Relaxed structures: P-3m1 SnS2(0001) on Fm-3m ZrO2(111)

1 cell of SnS2(0001) on 1 of ZrO2(111), with [2-1-10] along [10-1]; the film is strained by −1.9% and −1.9% in the plane and +1.9% along its normal. The learned potential PET-MAD placed the film on the substrate, for up to three pairs of terminations. DFT then relaxed up to 6 Å on each side of the interface, with the rest of the substrate held and the rest of the film rigid, and the same atoms of each slab alone.

The interface (14 O, 8 S, 4 Sn and 7 Zr atoms), relaxed in r2SCAN+rVV10:
33
Lattice="3.5926 0 0 -1.7963 3.1113 0 0 0 56" pbc="T T F"
O 0.003 2.074 6.703
Zr 1.795 3.103 7.497
O 1.798 1.035 8.237
O 1.797 3.109 9.645
Zr 1.792 1.035 10.391
O 0.001 2.072 11.119
O 1.796 1.037 12.589
Zr 0 2.074 13.323
O 0 0 14.056
O 0 2.074 15.523
Zr 0 0 16.256
O 1.796 1.037 16.989
O 0 0 18.456
Zr 1.796 1.037 19.189
O 0 2.074 19.923
O 1.796 1.037 21.4
Zr -0.001 2.074 22.131
O 3.592 0 22.873
O -0.001 2.074 24.282
Zr 3.592 0 25.016
O 1.795 1.037 25.786
S 1.791 3.11 28.263
Sn 1.791 1.035 29.742
S -0.005 2.072 31.23
S 1.785 3.102 34.295
Sn 1.786 1.028 35.786
S -0.01 2.065 37.275
S 1.785 3.102 40.336
Sn 1.786 1.028 41.826
S -0.01 2.065 43.315
S 1.789 3.105 46.351
Sn 1.792 1.03 47.84
S -0.004 2.067 49.33

The strained slab of P-3m1 SnS2(0001) alone (8 S and 4 Sn atoms), relaxed in r2SCAN+rVV10:
12
Lattice="3.5926 0 0 -1.7963 3.1113 0 0 0 34.56" pbc="T T F"
S 1.784 3.093 6.755
Sn 1.785 1.021 8.244
S -0.012 2.056 9.734
S 1.78 3.093 12.771
Sn 1.78 1.019 14.261
S -0.016 2.056 15.75
S 1.78 3.093 18.811
Sn 1.78 1.019 20.301
S -0.016 2.056 21.79
S 1.784 3.096 24.826
Sn 1.787 1.021 26.315
S -0.01 2.058 27.805
